Relaxed surfaces of CuIn3Gd12O24 (R-3)

Miller indices refer to the conventional cell with roughly a = 9.6 Å, c = 22.2 Å. A slab's termination, or an adsorbate's site, needn't be the most stable one. Unless it was free, the lattice is the bulk crystal's, which may come from another functional.

A (0001) slab (2 Cu, 24 Gd, 6 In and 48 O atoms, net moment 4 μB), relaxed in r2SCAN with the first 36 atoms held:
80
Lattice="9.676 0 0 -4.838 8.3796 0 0 0 29.1661" pbc="T T F"
O -0.747 1.79 12.075
O 3.661 6.838 12.075
O -2.915 8.131 12.075
O 5.466 1.216 12.673
O 3.158 3.038 12.673
O 5.89 4.126 12.673
Gd 0.877 3.377 12.799
Gd -2.352 5.931 12.799
Gd 1.475 7.451 12.799
In 0 0 13.12
Gd 3.349 0.889 13.552
Gd 7.232 2.456 13.552
Gd 3.933 5.035 13.552
O -1.009 4.293 13.746
O 1.624 5.36 13.746
O -0.616 7.106 13.746
O 7.774 0.247 14.202
O 1.165 1.523 14.202
O 5.575 6.609 14.202
Cu 0 5.586 14.964
O 3.673 1.27 15.727
O 6.74 2.546 15.727
O 4.101 4.564 15.727
O 0.616 4.066 16.183
O -1.624 5.813 16.183
O 1.009 6.88 16.183
Gd 7.282 0.337 16.377
Gd 1.489 1.904 16.377
Gd 5.743 6.138 16.377
In 4.838 2.793 16.809
Gd -1.475 3.722 17.13
Gd 2.352 5.242 17.13
Gd -0.877 7.796 17.13
O -0.628 1.578 17.255
O 3.786 7.047 17.255
O -3.158 8.135 17.255
Cu 0 0 8.156
O -1.215 4.034 8.54
O 1.952 5.31 8.54
O -0.737 7.415 8.54
O 7.922 0.229 8.819
O 1.075 1.405 8.819
O 5.517 6.746 8.819
Gd 5.681 0.422 9.175
Gd 2.363 3.249 9.175
Gd 6.47 4.709 9.175
In 0 5.586 9.365
Gd -0.915 2.231 9.848
Gd 3.363 6.472 9.848
Gd -2.448 8.056 9.848
O 3.779 1.498 9.942
O 6.489 2.524 9.942
O 4.246 4.358 9.942
O 0.761 3.775 10.582
O -1.949 5.833 10.582
O 1.188 7.151 10.582
In 4.838 2.793 11.33
O 5.596 0.999 17.845
O 2.905 3.034 17.845
O 6.013 4.347 17.845
In 0 0 18.616
O -1.139 4.033 19.296
O 1.914 5.377 19.296
O -0.775 7.349 19.296
O 8.038 0.276 19.984
O 1.058 1.28 19.984
O 5.418 6.823 19.984
Gd 5.717 0.663 20.132
Gd 2.553 3.097 20.132
Gd 6.243 4.62 20.132
In 0 5.586 20.488
Gd -0.831 2.393 20.743
Gd 3.181 6.464 20.743
Gd -2.35 7.902 20.743
O 3.735 1.351 20.889
O 6.639 2.559 20.889
O 4.14 4.47 20.889
O 0.773 3.777 21.368
O -1.953 5.821 21.368
O 1.18 7.161 21.368

A (12-32) slab (4 Cu, 48 Gd, 12 In and 96 O atoms, net moment 4 μB), relaxed in r2SCAN:
160
Lattice="13.3323 0 0 -5.5973 14.5445 0 0 0 27.7238" pbc="T T F"
O 1.071 7.675 7.799
O 7.551 13.693 8.041
O 6.504 10.335 8.125
O 1.001 4.22 8.168
O 7.463 4.424 8.319
Gd 3.167 4.659 8.332
In 4.596 9.977 8.298
Gd 9.745 4.657 8.357
O 0.919 11.727 8.489
O -1.796 5.836 8.677
O 5.163 5.826 8.78
In 0.329 6.131 8.928
Gd 1.039 9.398 9.024
O 3.937 11.706 9.128
Gd -3.988 13.828 9.146
O 10.63 2.962 9.204
Gd 7.905 8.934 9.219
Gd 2.495 13.431 9.168
O 4.045 3.005 9.259
Cu 6.952 5.904 9.316
Gd 6.098 12.855 9.333
Gd -0.326 2.889 9.447
O 3.315 8.953 9.427
O -3.346 8.916 9.55
O -2.835 11.917 9.454
O 4.545 14.352 9.532
O 3.9 0.002 9.559
Gd 6.276 2.853 9.594
Gd -0.757 12.61 9.712
O 8.791 6.067 9.853
O 7.728 1.158 9.979
O 2.447 5.859 9.984
O 1.252 1.411 10.121
O 6.556 7.498 10.304
O -0.184 7.849 10.345
Gd -2.351 7.193 10.426
Gd 4.254 7.087 10.481
In 9.912 1.553 10.692
In 3.34 1.625 10.799
O -0.076 4.592 10.843
O 7.861 13.276 10.763
O 6.615 4.426 11.048
O 1.309 13.077 10.951
O 7.868 10.055 11.067
O 1.297 10.191 11.249
Gd -3.101 10.546 11.164
Gd 3.52 10.64 11.333
O 12.024 1.951 11.402
O 5.379 1.951 11.575
O 5.362 11.904 11.635
O -1.115 11.72 11.761
Gd 0.293 0.583 12.145
Gd 1.774 5.127 12.075
Gd 8.44 5.127 12.099
O 4.42 8.771 12.147
Gd 6.962 0.464 12.161
O 9.543 3.182 12.23
O -2.225 8.738 12.22
O 2.916 3.216 12.325
In 7.388 11.866 12.284
O 4.056 5.945 12.422
O 10.667 5.908 12.36
Cu 0.791 11.799 12.424
O 2.586 0.386 12.526
O 9.263 0.388 12.49
Gd 11.788 3.958 12.53
Gd 6.714 8.625 12.521
Gd 0.079 8.722 12.498
Gd 5.115 3.977 12.665
O -3.887 11.791 12.94
O 2.745 11.817 13.072
O 1.601 7.199 13.153
O 8.282 7.212 13.209
Gd -2.021 13.103 13.442
Gd 4.611 13.15 13.476
O 0.266 13.439 13.496
O 6.877 13.606 13.489
O 0.316 4.543 13.801
In 10.391 7.52 13.848
O 7.046 4.655 13.873
In 3.654 7.54 13.876
O 6.998 10.406 13.851
O 0.397 10.518 13.923
O 7.168 1.455 14.235
O 0.446 1.622 14.228
Gd 9.434 1.911 14.248
Gd 2.734 1.958 14.282
O 5.763 7.849 14.515
O -0.888 7.861 14.571
O 11.3 3.243 14.651
O 4.6 3.27 14.784
Gd 8.93 11.084 15.059
O 3.724 0.13 15.198
O 10.379 0.128 15.234
Gd 0.634 6.338 15.225
Gd 7.331 6.436 15.203
Gd 2.256 11.103 15.194
Cu -0.079 3.262 15.3
O -3.344 9.116 15.302
In 6.657 3.195 15.44
O 3.378 9.153 15.364
O -2.203 11.845 15.399
O 2.938 6.322 15.504
O 4.502 11.878 15.493
Gd 12.68 0.052 15.562
O 9.625 6.289 15.577
Gd -1.061 9.934 15.649
Gd 5.605 9.933 15.625
Gd 0.42 14.477 15.578
O 1.827 3.34 15.963
O 8.683 3.157 16.089
O -4.666 13.11 16.149
O 2.021 13.11 16.321
Gd 10.525 4.421 16.391
O -0.584 4.869 16.475
Gd 3.814 4.514 16.56
O 6.177 5.005 16.657
O 7.43 10.634 16.676
O -0.596 1.983 16.773
O 0.789 10.469 16.881
In -2.628 13.436 16.925
O 6.184 1.785 16.961
In 4.133 13.508 17.032
Gd 9.791 7.974 17.243
Gd 3.064 7.867 17.298
O 0.896 7.212 17.378
O 7.489 7.563 17.42
O -0.539 13.649 17.603
O -1.735 9.202 17.74
O 6.317 13.902 17.745
O 5.254 8.994 17.87
Gd 1.47 2.451 18.011
Gd 7.769 12.208 18.13
O 2.41 0.514 18.165
O 9.5 0.708 18.192
O 4.059 6.144 18.174
O 3.547 3.143 18.27
O 10.729 6.108 18.297
Gd 1.038 12.172 18.277
Gd 7.947 2.206 18.391
Cu 7.093 9.157 18.408
Gd 6.139 6.127 18.505
O -3.333 12.055 18.465
O 3.415 12.099 18.52
Gd 4.701 1.233 18.577
Gd 11.55 1.629 18.555
O 10.108 3.354 18.596
Gd -0.326 5.663 18.7
In 0.384 8.93 18.796
O 8.882 9.235 18.944
O 2.508 9.225 19.047
O -0.206 3.334 19.235
In 9.449 5.084 19.426
Gd -2.454 10.402 19.392
Gd 4.3 10.404 19.367
O 6.581 10.636 19.405
O 7.54 4.725 19.599
O -0.288 10.841 19.556
O 6.494 1.368 19.683
O -0.359 7.386 19.924

A (2-1-13) slab (3 Cu, 36 Gd, 9 In and 72 O atoms, net moment 4 μB), relaxed in r2SCAN with the first 45 atoms held:
120
Lattice="9.1719 0 0 4.0681 15.9632 0 0 0 27.3398" pbc="T T F"
O 5.597 2.843 11.536
In 3.83 4.157 11.579
O 2.044 5.445 11.593
O 8.154 8.732 11.718
Gd 6.68 10.579 11.81
O 2.821 2.235 11.95
Gd 6.629 7.01 12.158
O 10.843 10.988 12.349
O 4.767 11.721 12.441
Gd 4.65 0.874 12.487
O 8.096 5.283 12.559
In 3.55 9.933 12.572
O 8.176 14.582 12.584
Gd 7.554 3.028 12.656
O 2.333 8.144 12.702
O 5.43 8.877 12.794
Gd 9.644 12.856 12.985
O 9.383 1.667 13.193
Gd 9.592 9.286 13.333
O 8.118 11.133 13.425
O 6.607 1.059 13.607
O 5.056 14.42 13.55
In 12.443 15.708 13.564
O 3.568 4.334 13.759
Gd 2.028 6.151 13.826
O 11.463 13.776 13.965
Gd 1.991 2.636 14.128
O 6.382 6.569 14.424
O 9.24 7.245 14.421
O 3.443 0.844 14.455
Cu 8.136 5.534 14.586
Gd 4.155 12.479 14.557
Gd 7.014 14.552 14.615
O 9.89 4.499 14.748
O 3.657 10.224 14.716
O 7.032 3.823 14.751
Gd 5.109 8.432 15.043
O 8.878 13.255 15.206
Gd 5.073 4.916 15.345
O 3.532 6.734 15.412
O 9.666 10.009 15.564
In 7.898 11.323 15.607
O 6.112 12.611 15.621
O 12.222 15.897 15.747
Gd 6.68 1.782 15.839
O 4.002 1.721 7.695
Gd 2.537 3.377 7.928
O 3.474 10.862 8.031
O 7.849 13.951 8.135
O 6.772 3.834 8.425
O 9.831 4.361 8.393
Gd 4.834 9.438 8.533
Gd 7.08 15.911 8.464
In 8.553 2.713 8.618
O 4.301 7.304 8.595
O 1.36 1.636 8.702
O 7.409 0.966 8.78
Gd 8.099 11.998 9.012
Gd 5.666 5.681 9.071
O 9.596 10.403 9.1
Gd 5.528 2.188 9.248
O 3.953 4.028 9.383
O 6.844 10.042 9.431
O 10.172 7.323 9.68
In 8.589 8.64 9.667
Gd 11.51 11.298 9.797
Gd 11.148 14.992 9.844
O 7.414 6.752 9.887
O 12.515 13.306 9.851
O 4.88 0.078 10.179
Gd 9.281 5.359 10.418
O 3.703 9.553 10.443
O 9.636 13.222 10.466
O 6.296 15.361 10.48
Gd 2.968 7.345 10.56
O 8.791 3.05 10.721
Cu 7.996 14.328 10.666
O 6.964 12.645 10.793
Gd 0.989 1.279 11.053
O 4.889 5.999 11.172
Gd 4.929 13.697 11.325
O 12.57 15.593 11.412
O 6.838 9.479 16.008
Gd 10.711 14.148 16.16
O 11.982 12.379 16.309
O 1.646 2.161 16.409
O 4.786 2.94 16.489
O 8.135 5.798 16.627
Gd 8.726 8.059 16.577
In 3.528 1.133 16.659
O 6.384 15.316 16.699
O 5.449 0.087 16.846
Gd 11.642 10.179 16.768
Gd 9.641 4.093 17.112
O 4.305 8.775 17.256
Gd 0.348 0.37 17.359
O 8.157 2.219 17.458
O 5.009 5.696 17.535
In 3.161 6.879 17.466
O 10.697 8.138 17.48
O 7.783 11.467 17.838
O 2.327 4.994 17.938
Gd 6.239 13.364 17.925
Gd 6.049 9.816 18.098
O 4.205 14.302 18.277
Gd 4.06 3.696 18.528
O 7.316 8.07 18.503
O 4.777 11.721 18.519
Cu 12.364 12.761 18.51
O 10.691 13.769 18.483
Gd 6.966 5.878 18.601
O 3.748 1.47 18.759
O 11.282 11.273 18.774
O 8.604 4.404 19.129
Gd 9.315 15.796 19.091
Gd 9.32 12.212 19.208
O 7.99 13.931 19.337
In 7.423 2.765 19.465
O 5.844 4.119 19.661
O 6.899 0.919 19.942

A (2-1-13) slab (3 Cu, 36 Gd, 9 In and 72 O atoms, net moment 4 μB), relaxed in r2SCAN with the first 45 atoms held:
120
Lattice="9.1719 0 0 4.0681 15.9632 0 0 0 27.3398" pbc="T T F"
O 5.597 2.843 11.536
In 3.83 4.157 11.579
O 2.044 5.445 11.593
O 8.154 8.732 11.718
Gd 6.68 10.579 11.81
O 2.821 2.235 11.95
Gd 6.629 7.01 12.158
O 10.843 10.988 12.349
O 4.767 11.721 12.441
Gd 4.65 0.874 12.487
O 8.096 5.283 12.559
In 3.55 9.933 12.572
O 8.176 14.582 12.584
Gd 7.554 3.028 12.656
O 2.333 8.144 12.702
O 5.43 8.877 12.794
Gd 9.644 12.856 12.985
O 9.383 1.667 13.193
Gd 9.592 9.286 13.333
O 8.118 11.133 13.425
O 6.607 1.059 13.607
O 5.056 14.42 13.55
In 12.443 15.708 13.564
O 3.568 4.334 13.759
Gd 2.028 6.151 13.826
O 11.463 13.776 13.965
Gd 1.991 2.636 14.128
O 6.382 6.569 14.424
O 9.24 7.245 14.421
O 3.443 0.844 14.455
Cu 8.136 5.534 14.586
Gd 4.155 12.479 14.557
Gd 7.014 14.552 14.615
O 9.89 4.499 14.748
O 3.657 10.224 14.716
O 7.032 3.823 14.751
Gd 5.109 8.432 15.043
O 8.878 13.255 15.206
Gd 5.073 4.916 15.345
O 3.532 6.734 15.412
O 9.666 10.009 15.564
In 7.898 11.323 15.607
O 6.112 12.611 15.621
O 12.222 15.897 15.747
Gd 6.68 1.782 15.839
O 4.002 1.715 7.691
Gd 2.536 3.366 7.926
O 3.466 10.859 8.03
O 7.807 13.929 8.058
O 6.773 3.833 8.429
O 9.832 4.358 8.394
Gd 4.83 9.44 8.533
Gd 7.086 15.891 8.453
In 8.553 2.71 8.619
O 4.301 7.304 8.599
O 1.36 1.63 8.702
O 7.409 0.965 8.781
Gd 8.087 12.011 8.997
Gd 5.664 5.678 9.072
O 9.584 10.405 9.089
Gd 5.525 2.183 9.244
O 3.951 4.025 9.383
O 6.838 10.041 9.434
O 10.169 7.326 9.682
In 8.584 8.643 9.663
Gd 11.498 11.296 9.789
Gd 11.144 14.99 9.841
O 7.413 6.75 9.89
O 12.51 13.302 9.852
O 4.878 0.074 10.17
Gd 9.282 5.358 10.412
O 3.697 9.554 10.445
O 9.628 13.22 10.448
O 6.291 15.356 10.472
Gd 2.967 7.346 10.556
O 8.793 3.049 10.723
Cu 7.989 14.326 10.669
O 6.954 12.641 10.786
Gd 0.991 1.275 11.047
O 4.889 5.999 11.175
Gd 4.927 13.695 11.317
O 12.566 15.591 11.415
O 6.838 9.478 16.011
Gd 10.704 14.157 16.156
O 11.985 12.384 16.328
O 1.644 2.159 16.412
O 4.786 2.939 16.491
O 8.133 5.798 16.632
Gd 8.723 8.055 16.573
In 3.528 1.134 16.657
O 6.386 15.315 16.704
O 5.449 0.086 16.847
Gd 11.64 10.166 16.765
Gd 9.638 4.092 17.11
O 4.304 8.772 17.258
Gd 0.348 0.371 17.357
O 8.156 2.217 17.459
O 5.007 5.694 17.538
In 3.16 6.875 17.465
O 10.696 8.136 17.478
O 7.78 11.467 17.839
O 2.325 4.993 17.939
Gd 6.24 13.363 17.92
Gd 6.049 9.812 18.098
O 4.201 14.296 18.267
Gd 4.058 3.695 18.529
O 7.315 8.07 18.505
O 4.771 11.719 18.509
Cu 12.36 12.756 18.487
O 10.687 13.765 18.475
Gd 6.965 5.876 18.604
O 3.747 1.468 18.759
O 11.278 11.269 18.765
O 8.603 4.401 19.131
Gd 9.311 15.798 19.092
Gd 9.317 12.21 19.206
O 7.989 13.927 19.338
In 7.421 2.762 19.466
O 5.843 4.116 19.663
O 6.897 0.916 19.944

A (02-21) slab (3 Cu, 36 Gd, 9 In and 72 O atoms, net moment 4 μB), relaxed in r2SCAN with the first 47 atoms held:
120
Lattice="9.676 0 0 -4.838 14.8144 0 0 0 27.9411" pbc="T T F"
O 0.737 14.258 11.805
O 1.009 1.44 11.912
In 4.838 9.482 11.929
O 2.915 10.555 11.882
O 3.786 2.525 11.95
O -0.747 4.644 12.022
O 6.74 8.373 11.968
Gd 2.486 12.753 12.206
Gd 5.743 1.491 12.677
O 5.466 5.123 12.699
O 1.165 6.682 12.685
Gd 1.489 8.89 12.721
O -3.214 13.575 12.946
Cu 0 0 12.953
O 8.052 1.239 12.96
Gd 3.349 5.924 13.185
O 3.673 8.132 13.221
O -0.628 9.691 13.207
Gd -0.905 13.323 13.228
Gd 2.352 2.062 13.7
O -1.902 6.442 13.938
O 5.585 10.171 13.884
O 1.923 4.259 14.023
In 0 5.332 13.977
O 1.052 12.289 13.955
O 3.829 13.374 13.993
O 4.101 0.556 14.101
Gd -2.394 8.595 14.259
O 0.616 0.91 14.675
O 6.015 2.602 14.727
Gd -3.961 12.271 14.714
Gd 6.313 4.842 14.828
O 1.68 9.347 14.997
In 0 10.716 15.01
O -1.68 12.084 15.024
Gd 8.201 1.775 15.192
O -1.177 4.015 15.294
O 4.222 5.708 15.345
Gd 3.961 9.161 15.306
Gd 2.394 12.837 15.761
O 0.737 6.061 15.919
In 4.838 1.285 16.044
O 2.915 2.358 15.997
O 5.847 8.057 16.027
O 6.74 0.176 16.083
O -1.052 9.142 16.065
O 4.091 11.261 16.136
O 7.455 4.083 7.759
O 5.359 7.58 7.757
In -0.337 3.151 7.907
O 3.65 10.326 7.886
Gd 7.08 6.302 8.193
Gd 5.526 9.732 8.501
O 5.982 0.099 8.609
Gd 6.211 2.255 8.64
O 5.186 13.075 8.703
O 8.453 1.563 9.028
O 4.2 3.037 9.118
O -1.812 8.684 9.115
Gd 3.382 14.069 9.067
Gd 3.781 6.86 9.166
O 1.528 7.229 9.314
Cu -0.161 7.96 9.463
Gd 2.391 10.344 9.586
O 0.792 3.432 9.709
O -0.959 6.304 9.694
O -1.846 14.666 9.824
O 5.801 5.779 9.858
O 1.898 12.485 9.894
In 0.03 13.698 9.898
Gd 2.547 1.923 10.142
O 4.126 8.75 10.073
O 0.493 9.427 10.364
O 5.992 10.789 10.554
Gd -3.396 13.104 10.557
Gd 0.937 5.478 10.687
O 6.517 2.727 10.848
In 4.828 4.105 10.868
O 3.176 5.45 10.9
Gd -1.583 10.05 11.099
O -1.158 12.255 11.059
Gd 8.796 2.471 11.197
O 4.169 13.996 11.204
Gd 7.209 6.211 11.691
Gd 2.507 4.598 16.334
O 0.675 11.757 16.825
Gd 1.525 0.639 16.853
Gd 0.871 8.168 16.918
O -3.671 13.268 16.86
O 6.501 5.341 17.044
Cu 4.858 6.641 17.077
O 3.234 7.827 17.074
O 9.079 1.453 17.343
Gd -0.894 5.241 17.375
Gd -1.467 12.487 17.407
O -1.182 14.775 17.359
Gd -2.525 8.654 17.837
O 5.57 2.035 17.923
O 3.036 13.111 17.992
O 3.937 5.138 18.057
O -0.833 7.239 18.087
O -2.894 10.863 18.093
In 4.877 11.795 18.05
Gd 7.229 0.373 18.312
O 1.128 4.336 18.253
O 5.444 7.566 18.702
O 1.426 9.4 18.671
Gd 5.84 4.027 18.807
In 0.131 2.627 18.945
Gd 1.598 11.528 18.944
O 1.704 1.366 19.108
O 8.063 3.65 19.11
Gd 3.441 8.483 19.291
Gd 4.029 1.092 19.401
O 3.761 10.757 19.424
O -0.413 12.522 19.454
O 0.918 14.654 19.771
Gd 2.701 4.846 19.856
O 4.249 3.227 20.149
O 2.813 6.785 20.457

A (0001) slab (4 Cu, 48 Gd, 12 In and 96 O atoms, net moment 8 μB), relaxed in r2SCAN:
160
Lattice="9.676 0 0 0 16.7593 0 0 0 29.9287" pbc="T T F"
Cu 9.672 16.741 8.13
O 3.65 12.399 8.547
O 8.48 4.034 8.573
O 1.931 5.314 8.551
O 8.909 7.426 8.561
O 6.797 13.734 8.561
O 4.106 15.749 8.56
O 7.948 0.256 8.719
O 1.046 1.332 8.794
O 0.709 15.164 8.756
O 3.005 8.613 9.049
O 5.943 9.849 9.038
Gd 5.682 0.41 9.126
O 5.538 6.689 9.055
Gd 2.356 3.285 9.15
Gd 6.463 4.727 9.243
Gd 7.189 11.628 9.227
Gd 1.68 13.068 9.161
Gd 0.821 8.79 9.259
In 9.666 5.611 9.416
In 4.85 13.938 9.414
Gd 8.753 2.254 9.849
Gd 3.424 6.554 9.781
Gd 7.106 8.089 9.781
Gd 3.954 10.494 9.781
Gd 8.198 14.846 9.849
O 3.779 1.467 9.895
O 6.492 2.462 9.949
O 4.218 4.302 9.916
O 1.639 10.948 9.934
Gd 2.42 16.417 9.86
O 8.613 9.922 9.967
O 9.12 12.799 9.953
O 0.782 3.699 10.604
O 2.869 14.221 10.618
O 6.067 15.6 10.597
O 7.792 5.783 10.65
O 1.131 7.087 10.653
O 5.611 12.264 10.656
In 4.824 2.765 11.291
In 0.007 11.204 11.314
O 8.902 1.786 12.071
O 3.665 6.825 12.063
O 6.773 8.138 12.069
O 4.088 10.176 12.063
O 8.508 15.206 12.069
O 1.929 16.526 12.067
O 3.157 3.025 12.647
O 5.898 4.124 12.609
O 0.638 9.589 12.627
O 5.453 1.214 12.666
O 7.993 11.434 12.655
O 1.051 12.511 12.681
Gd 0.872 3.366 12.821
Gd 7.337 5.954 12.814
Gd 1.491 7.435 12.825
Gd 5.697 11.752 12.827
Gd 2.474 14.316 12.843
Gd 6.326 15.835 12.825
In 9.673 0 13.118
In 4.841 8.38 13.091
Gd 7.218 2.464 13.542
Gd 3.947 5.031 13.517
Gd 8.189 9.28 13.534
Gd 2.392 10.821 13.54
Gd 3.351 0.891 13.555
Gd 8.77 13.41 13.567
O 4.225 15.497 13.747
O 8.661 4.284 13.762
O 1.636 5.337 13.763
O 9.068 7.116 13.774
O 3.814 12.677 13.763
O 6.466 13.745 13.762
O 7.777 0.253 14.206
O 1.163 1.517 14.202
O 5.565 6.601 14.195
O 2.949 8.633 14.209
O 6.007 9.889 14.211
O 0.726 15.006 14.22
Cu 0 5.582 14.966
Cu 4.838 13.97 14.963
O 3.675 1.276 15.727
O 6.737 2.541 15.723
O 4.112 4.547 15.708
O 8.507 9.664 15.717
O 1.889 10.919 15.72
O 8.949 12.951 15.734
O 0.613 4.056 16.181
O 8.048 5.808 16.167
O 1.024 6.876 16.166
O 5.446 12.436 16.154
O 3.202 14.215 16.166
O 5.853 15.269 16.167
Gd 7.296 0.329 16.387
Gd 1.487 1.902 16.374
Gd 5.744 6.142 16.362
Gd 2.446 8.731 16.389
Gd 6.325 10.272 16.395
Gd 0.891 14.522 16.411
In 4.841 2.793 16.81
In 9.673 11.172 16.838
Gd 8.188 3.718 17.104
Gd 2.364 5.236 17.086
Gd 8.817 7.801 17.101
Gd 3.347 12.118 17.104
Gd 7.177 13.598 17.115
Gd 3.966 16.187 17.108
O 3.787 7.042 17.248
O 9.061 1.579 17.263
O 6.521 8.118 17.274
O 4.2 9.964 17.302
O 8.616 15.428 17.32
O 1.681 16.528 17.282
O 5.612 1.008 17.858
O 2.909 3.027 17.861
O 6.006 4.346 17.859
O 0.75 9.377 17.865
O 7.741 11.414 17.86
O 1.173 12.727 17.866
In 0.014 0.029 18.637
In 4.831 8.349 18.615
O 8.447 3.952 19.332
O 1.969 5.332 19.311
O 8.903 7.288 19.272
O 3.707 12.466 19.276
O 6.722 13.77 19.279
O 4.056 15.854 19.325
O 8.022 0.332 19.98
O 1.059 1.326 20.033
O 5.394 6.753 19.976
O 3.199 8.605 19.995
O 5.901 9.63 19.961
O 0.62 15.251 20.013
Gd 5.761 0.539 20.08
Gd 2.418 3.136 20.069
Gd 6.316 4.707 20.08
Gd 0.884 9.058 20.147
Gd 7.408 11.463 20.147
Gd 1.414 12.999 20.148
In 9.664 5.614 20.514
In 4.848 13.942 20.512
Gd 7.325 7.924 20.702
Gd 4.017 10.763 20.67
Gd 8.051 14.825 20.686
Gd 8.832 2.384 20.802
Gd 3.158 6.484 20.768
Gd 2.482 16.268 20.779
O 8.571 9.703 20.89
O 1.833 10.939 20.88
O 8.976 12.863 20.873
O 3.792 1.461 21.135
O 6.566 2.538 21.21
O 4.129 4.389 21.173
O 0.732 3.804 21.368
O 7.717 5.819 21.368
O 1.188 7.154 21.382
O 5.605 12.126 21.367
O 2.907 14.239 21.377
O 6.033 15.518 21.356
Cu 4.842 2.812 21.798
